Relaxed surfaces of Mn2Ir (Cmcm)

Miller indices refer to the conventional cell with roughly a = 3.7 Å, b = 11.3 Å, c = 3.8 Å. A slab's termination, or an adsorbate's site, needn't be the most stable one. Unless it was free, the lattice is the bulk crystal's, which may come from another functional.

A (152) slab (16 Ir and 32 Mn atoms), relaxed in r2SCAN:
48
Lattice="7.2026 0 0 0.0516 8.4019 0 0 0 24.9816" pbc="T T F"
Mn 7.068 0.446 7.251
Mn 4.381 8.019 7.356
Ir 1.837 7.074 7.76
Ir 6.394 6.359 7.904
Mn 3.877 5.469 7.978
Mn 1.219 4.611 8.175
Mn 5.973 3.743 8.49
Mn 3.384 2.856 8.684
Ir 0.814 2.132 8.997
Ir 5.403 1.239 9.13
Mn 2.778 0.419 9.337
Mn 0.272 7.962 9.662
Mn 4.996 7.141 9.935
Mn 2.427 6.29 10.128
Ir 7.049 5.421 10.357
Ir 4.415 4.589 10.503
Mn 1.863 3.774 10.754
Mn 6.455 2.916 10.97
Mn 3.985 2.054 11.246
Mn 1.399 1.238 11.481
Ir 6.014 0.399 11.721
Ir 3.457 7.959 11.94
Mn 0.874 7.11 12.144
Mn 5.484 6.258 12.347
Mn 3.02 5.435 12.635
Mn 0.428 4.583 12.838
Ir 5.047 3.734 13.042
Ir 2.438 2.892 13.261
Mn 7.053 2.053 13.5
Mn 4.467 1.238 13.736
Mn 1.998 0.375 14.012
Mn 6.641 7.919 14.227
Ir 4.089 7.104 14.479
Ir 1.455 6.272 14.625
Mn 6.077 5.403 14.854
Mn 3.508 4.552 15.047
Mn 1.029 3.731 15.32
Mn 5.674 2.872 15.644
Ir 3.049 2.052 15.851
Ir 0.436 1.159 15.985
Mn 5.069 0.435 16.297
Mn 2.531 7.95 16.492
Mn 0.082 7.082 16.807
Mn 4.627 6.224 17.004
Ir 2.109 5.334 17.078
Ir 6.667 4.62 17.222
Mn 4.122 3.673 17.626
Mn 1.383 2.844 17.731

A (130) slab (8 Ir and 16 Mn atoms), relaxed in r2SCAN:
24
Lattice="3.7969 0 0 0 8.0963 0 0 0 23.8093" pbc="T T F"
Mn 2.848 1.741 7.106
Mn 2.848 4.539 7.197
Ir 2.848 7.214 7.425
Ir 0.949 3.151 8.422
Mn 0.949 0.488 8.534
Mn 0.949 5.834 8.515
Mn 2.848 1.926 9.914
Ir 2.848 4.612 9.878
Mn 2.848 7.249 9.929
Mn 0.949 3.248 11.133
Ir 0.949 0.572 11.233
Mn 0.949 6.019 11.288
Mn 2.848 4.679 12.521
Ir 2.848 2.03 12.576
Mn 2.848 7.45 12.676
Mn 0.949 0.676 13.896
Mn 0.949 3.449 13.88
Ir 0.949 6.086 13.931
Mn 2.848 2.114 15.276
Mn 2.848 4.865 15.295
Ir 2.848 7.547 15.387
Ir 0.949 3.484 16.384
Mn 0.949 6.159 16.612
Mn 0.949 0.861 16.704

A (151) slab (12 Ir and 24 Mn atoms), relaxed in r2SCAN:
36
Lattice="5.3349 0 0 1.2466 8.8551 0 0 0 24.3553" pbc="T T F"
Mn 4.578 3.102 7.142
Ir 1.887 3.461 7.381
Mn 3.256 5.573 7.717
Mn 5.931 5.656 7.755
Mn 4.549 7.929 8.386
Ir 1.874 7.824 8.463
Mn 1.923 1.275 8.783
Ir 4.602 1.281 8.957
Mn 0.53 3.57 9.529
Mn 3.233 3.607 9.591
Ir 4.559 5.856 10.081
Mn 1.897 5.924 10.19
Mn 5.859 8.108 10.703
Ir 3.218 8.214 10.743
Mn 0.606 1.624 11.305
Mn 3.283 1.565 11.251
Ir 1.919 3.864 11.866
Mn 4.576 3.912 11.946
Mn 3.251 6.13 12.409
Ir 5.908 6.178 12.489
Mn 1.887 8.418 13.05
Mn 4.545 8.477 13.104
Ir 4.61 1.828 13.612
Mn 1.969 1.935 13.652
Mn 0.596 4.118 14.165
Ir 3.268 4.186 14.275
Mn 4.595 6.436 14.764
Mn 1.963 6.473 14.826
Ir 3.226 8.761 15.398
Mn 5.905 8.768 15.572
Ir 0.62 2.218 15.892
Mn 3.28 2.113 15.969
Mn 1.897 4.386 16.6
Mn 4.572 4.47 16.638
Ir 5.941 6.582 16.974
Mn 3.25 6.941 17.213

A (111) slab (8 Ir and 16 Mn atoms), relaxed in r2SCAN:
24
Lattice="5.3349 0 0 1.3163 5.9773 0 0 0 23.8651" pbc="T T F"
Mn 3.27 5.891 7.166
Ir 5.972 5.666 7.388
Mn 1.984 3.502 7.982
Mn 4.668 3.577 7.966
Mn 3.314 1.335 8.913
Ir 0.646 1.457 8.88
Ir 3.338 5.13 9.73
Mn 5.998 5.229 9.819
Mn 4.651 2.949 10.63
Mn 1.99 3.021 10.635
Mn 0.69 0.737 11.476
Ir 3.337 0.818 11.514
Mn 3.328 4.645 12.39
Ir 6.016 4.564 12.352
Mn 2.028 2.362 13.231
Mn 4.702 2.433 13.236
Mn 3.355 0.153 14.047
Ir 0.68 0.252 14.136
Ir 3.373 3.925 14.985
Mn 6.039 4.047 14.952
Mn 4.685 1.806 15.9
Mn 2.034 1.88 15.883
Ir 4.698 5.694 16.478
Mn 2.065 5.469 16.699

A (261) slab (18 Ir and 36 Mn atoms), relaxed in r2SCAN:
54
Lattice="8.0963 0 0 -2.602 8.0585 0 0 0 25.1682" pbc="T T F"
Mn -0.843 6.817 7.154
Mn 1.961 6.885 7.242
Ir 4.629 7.019 7.392
Mn 5.802 1.125 7.719
Mn 0.534 1.078 7.799
Ir 3.154 1.002 7.893
Mn 1.94 3.35 8.397
Mn -0.847 3.384 8.362
Ir 4.584 3.313 8.56
Ir 0.571 5.55 9.02
Mn 3.249 5.541 9.072
Mn 5.981 5.557 9.091
Mn 4.648 7.834 9.744
Mn -0.675 7.822 9.784
Ir 2.043 7.815 9.764
Ir 0.564 2.013 10.322
Mn 3.241 1.986 10.322
Mn 6.018 2.041 10.372
Ir 2.016 4.246 10.99
Mn 4.662 4.242 10.999
Mn -0.667 4.259 11.035
Ir -2.021 6.475 11.624
Mn 0.655 6.458 11.562
Mn 3.424 6.499 11.685
Mn 4.677 0.663 12.243
Ir 2.015 0.675 12.276
Mn 7.44 0.689 12.313
Mn 0.657 2.889 12.855
Mn 3.419 2.915 12.925
Ir 6.081 2.903 12.892
Mn 2.07 5.137 13.484
Ir -0.581 5.162 13.545
Mn 4.839 5.179 13.607
Mn -1.935 7.377 14.133
Mn 0.833 7.394 14.169
Ir 3.479 7.39 14.178
Mn 2.079 1.537 14.797
Mn 4.856 1.591 14.846
Ir 7.533 1.565 14.846
Mn 0.846 3.802 15.424
Ir 3.452 3.821 15.404
Mn 6.169 3.815 15.385
Mn -0.487 6.079 16.077
Mn 2.246 6.095 16.097
Ir 4.923 6.087 16.148
Ir 3.512 0.265 16.608
Mn 0.847 0.194 16.807
Mn 6.156 0.228 16.771
Ir 4.942 2.576 17.275
Mn -0.534 2.5 17.369
Mn 2.295 2.453 17.449
Ir 0.865 4.618 17.777
Mn 3.533 4.751 17.927
Mn 6.338 4.82 18.015

A (241) slab (16 Ir and 32 Mn atoms), relaxed in r2SCAN:
48
Lattice="7.2026 0 0 3.0282 7.9082 0 0 0 25.7817" pbc="T T F"
Mn 7.036 5.591 7.195
Mn 2.69 6.17 7.436
Ir 5.135 7.19 7.831
Ir 4.781 0.04 8.003
Mn 7.298 0.855 8.101
Mn 2.738 1.722 8.38
Mn 5.188 2.662 8.544
Mn 7.829 3.458 8.84
Ir 3.158 4.256 9.16
Ir 5.772 5.068 9.362
Mn 8.381 5.941 9.628
Mn 3.758 6.759 9.934
Mn 6.244 7.65 10.101
Mn 5.805 0.586 10.325
Ir 1.166 1.404 10.549
Ir 3.806 2.213 10.842
Mn 6.384 3.054 11.066
Mn 1.762 3.883 11.349
Mn 4.232 4.749 11.532
Mn 6.819 5.574 11.763
Ir 9.4 6.419 12.034
Ir 4.82 7.245 12.307
Mn 4.371 0.17 12.554
Mn 6.966 1.005 12.806
Mn 2.238 1.874 12.976
Mn 4.833 2.71 13.227
Ir 7.412 3.542 13.474
Ir 2.832 4.369 13.747
Mn 5.413 5.214 14.019
Mn 8 6.039 14.249
Mn 3.268 6.905 14.433
Mn 5.848 7.734 14.716
Ir 5.398 0.667 14.94
Ir 0.835 1.475 15.233
Mn 3.399 2.293 15.456
Mn 5.988 3.137 15.68
Mn 8.475 4.029 15.847
Mn 3.852 4.846 16.154
Ir 6.46 5.72 16.419
Ir 9.074 6.531 16.622
Mn 4.403 7.329 16.942
Mn 4.016 0.217 17.238
Mn 6.466 1.158 17.401
Mn 1.906 2.024 17.681
Ir 4.423 2.839 17.779
Ir 7.097 3.597 17.951
Mn 2.34 4.617 18.345
Mn 5.197 5.196 18.587

A (171) slab (16 Ir and 32 Mn atoms), relaxed in r2SCAN:
48
Lattice="5.3349 0 0 -1.4557 11.0044 0 0 0 26.1902" pbc="T T F"
Mn 1.892 6.865 7.103
Ir -0.791 7.074 7.43
Mn 0.553 9.161 8.075
Mn 3.246 9.232 8.121
Mn 4.534 4.629 8.469
Ir 1.853 4.852 8.735
Mn 3.313 0.392 9.102
Ir 0.634 0.261 9.168
Mn 3.174 6.903 9.549
Mn 0.522 6.951 9.634
Mn 1.92 2.486 9.849
Ir 4.612 2.498 10.005
Ir 1.866 9.097 10.451
Mn -0.806 9.12 10.586
Mn 0.551 4.642 10.946
Mn 3.246 4.677 11.001
Mn 4.616 0.208 11.425
Ir 1.975 0.297 11.481
Ir -0.793 6.809 11.913
Mn 1.884 6.881 11.973
Mn 3.281 2.396 12.325
Mn 0.601 2.441 12.393
Mn 0.548 8.981 12.797
Ir 3.205 9.013 12.898
Ir 1.92 4.563 13.292
Mn 4.577 4.595 13.393
Mn 0.645 0.131 13.797
Mn 3.3 0.176 13.865
Mn 3.241 6.694 14.217
Ir 0.584 6.767 14.277
Ir 4.606 2.274 14.709
Mn 1.965 2.364 14.765
Mn -0.76 8.934 15.244
Mn 1.879 8.899 15.19
Mn 0.596 4.456 15.604
Ir 3.259 4.479 15.739
Ir 1.969 0.074 16.185
Mn 4.661 0.086 16.341
Mn -0.731 6.625 16.556
Mn 1.952 6.673 16.642
Ir 0.613 2.311 17.023
Mn 3.268 2.18 17.089
Ir 3.274 8.723 17.455
Mn 0.593 8.947 17.72
Mn 1.88 4.344 18.069
Mn 4.572 4.416 18.115
Ir 0.582 6.503 18.76
Mn 3.234 6.712 19.089

A (100) slab (12 Ir and 24 Mn atoms), relaxed in r2SCAN:
36
Lattice="3.7969 0 0 0 11.6532 0 0 0 23.689" pbc="T T F"
Mn 0.949 3.107 7.069
Mn 2.848 8.546 7.069
Mn 2.848 1.01 7.188
Mn 0.949 10.643 7.188
Ir 2.848 4.875 7.305
Ir 0.949 6.778 7.305
Ir 0.949 1.045 8.898
Ir 2.848 10.608 8.898
Mn 2.848 3.01 9.031
Mn 0.949 8.643 9.031
Mn 0.949 4.943 9.124
Mn 2.848 6.71 9.124
Mn 2.848 0.907 10.799
Mn 0.949 10.746 10.799
Mn 0.949 2.884 10.897
Mn 2.848 8.769 10.897
Ir 2.848 4.834 10.996
Ir 0.949 6.82 10.996
Ir 0.949 0.993 12.693
Ir 2.848 10.66 12.693
Mn 2.848 2.942 12.792
Mn 0.949 8.711 12.792
Mn 0.949 4.92 12.89
Mn 2.848 6.734 12.89
Mn 2.848 0.884 14.565
Mn 0.949 10.769 14.565
Mn 0.949 2.816 14.658
Mn 2.848 8.837 14.658
Ir 2.848 4.782 14.791
Ir 0.949 6.871 14.791
Ir 0.949 0.952 16.384
Ir 2.848 10.702 16.384
Mn 0.949 4.816 16.501
Mn 2.848 6.837 16.501
Mn 2.848 2.72 16.62
Mn 0.949 8.933 16.62

A (191) slab (18 Ir and 36 Mn atoms), relaxed in r2SCAN:
54
Lattice="5.3349 0 0 1.1769 13.342 0 0 0 26.0758" pbc="T T F"
Mn 4.548 9.989 7.14
Ir 1.855 10.435 7.438
Mn 1.5 7.923 8.088
Mn 3.158 12.461 8.254
Mn 5.836 12.498 8.328
Ir 4.203 7.847 8.596
Mn 4.937 5.395 9.315
Mn 3.271 1.26 9.522
Mn 5.723 10.004 9.505
Ir 0.6 1.107 9.579
Ir 2.21 5.864 9.58
Mn 3.094 10.074 9.611
Mn 1.845 3.344 10.411
Ir 4.46 12.154 10.597
Ir 4.548 3.225 10.684
Mn 5.889 7.687 10.74
Mn 3.211 7.734 10.832
Mn 1.789 12.166 10.75
Mn 4.587 0.822 11.825
Mn 0.649 5.286 11.813
Ir 1.954 0.945 11.886
Mn 3.31 5.303 11.904
Ir 1.82 9.743 11.873
Mn 4.519 9.825 11.939
Mn 3.163 11.83 12.913
Mn 3.27 2.903 13.017
Ir 4.596 7.354 13.035
Ir 5.795 11.841 13.041
Mn 0.609 2.95 13.06
Mn 1.893 7.365 13.163
Mn 5.872 9.37 14.136
Mn 0.568 0.55 14.172
Ir 1.925 4.908 14.19
Ir 3.236 9.453 14.202
Mn 3.23 0.567 14.264
Mn 4.626 5.032 14.252
Mn 1.845 11.46 15.243
Mn 3.267 7.029 15.325
Mn 4.502 11.508 15.336
Ir 4.665 2.628 15.393
Ir 5.931 7.041 15.478
Mn 2.034 2.509 15.666
Ir 3.279 4.746 16.498
Mn 1.962 9.121 16.464
Ir 2.845 13.331 16.496
Mn 0.608 4.594 16.554
Mn 4.668 9.192 16.57
Mn 4.276 0.458 16.762
Ir 6.189 11.348 17.479
Mn 4.555 6.699 17.747
Mn 1.899 6.734 17.822
Mn 3.558 11.273 17.989
Ir 3.201 8.762 18.637
Mn 5.843 9.207 18.936

A (132) slab (14 Ir and 28 Mn atoms), relaxed in r2SCAN:
42
Lattice="7.2026 0 0 -3.2511 7.4149 0 0 0 24.4393" pbc="T T F"
Mn 3.411 3.367 7.186
Mn 2.069 6.009 7.211
Ir 4.481 1.072 7.382
Mn -1.19 3.024 7.915
Mn -2.402 5.58 7.897
Ir -0.217 0.529 8.06
Mn 2.396 0.161 8.503
Ir 0.119 5.123 8.745
Mn 1.2 2.632 8.787
Ir 2.746 4.696 9.395
Mn 1.722 7.16 9.534
Mn 3.791 2.234 9.552
Mn -1.875 4.283 10.244
Mn 4.21 6.807 10.315
Ir -0.815 1.864 10.352
Mn 0.744 3.895 11.022
Mn -0.437 6.393 11.04
Ir 1.797 1.413 11.072
Mn 4.368 1.012 11.839
Mn 3.217 3.548 11.815
Ir 2.159 5.984 11.834
Mn -0.24 0.598 12.625
Mn 5.811 3.134 12.601
Ir -2.434 5.578 12.605
Mn 2.233 0.251 13.417
Ir 1.18 2.733 13.367
Mn 0.163 5.168 13.399
Ir 3.791 2.282 14.087
Mn 2.717 4.754 14.124
Mn 1.6 7.278 14.195
Mn -0.815 1.912 14.887
Mn 5.206 4.402 14.905
Ir 4.182 6.865 15.044
Mn 1.776 1.515 15.653
Ir -0.393 6.438 15.694
Mn 0.581 3.985 15.937
Ir 3.193 3.617 16.379
Mn 4.166 1.122 16.524
Mn 2.127 5.981 16.542
Ir 5.699 3.074 17.057
Mn -2.343 5.552 17.229
Mn 6.768 0.779 17.254
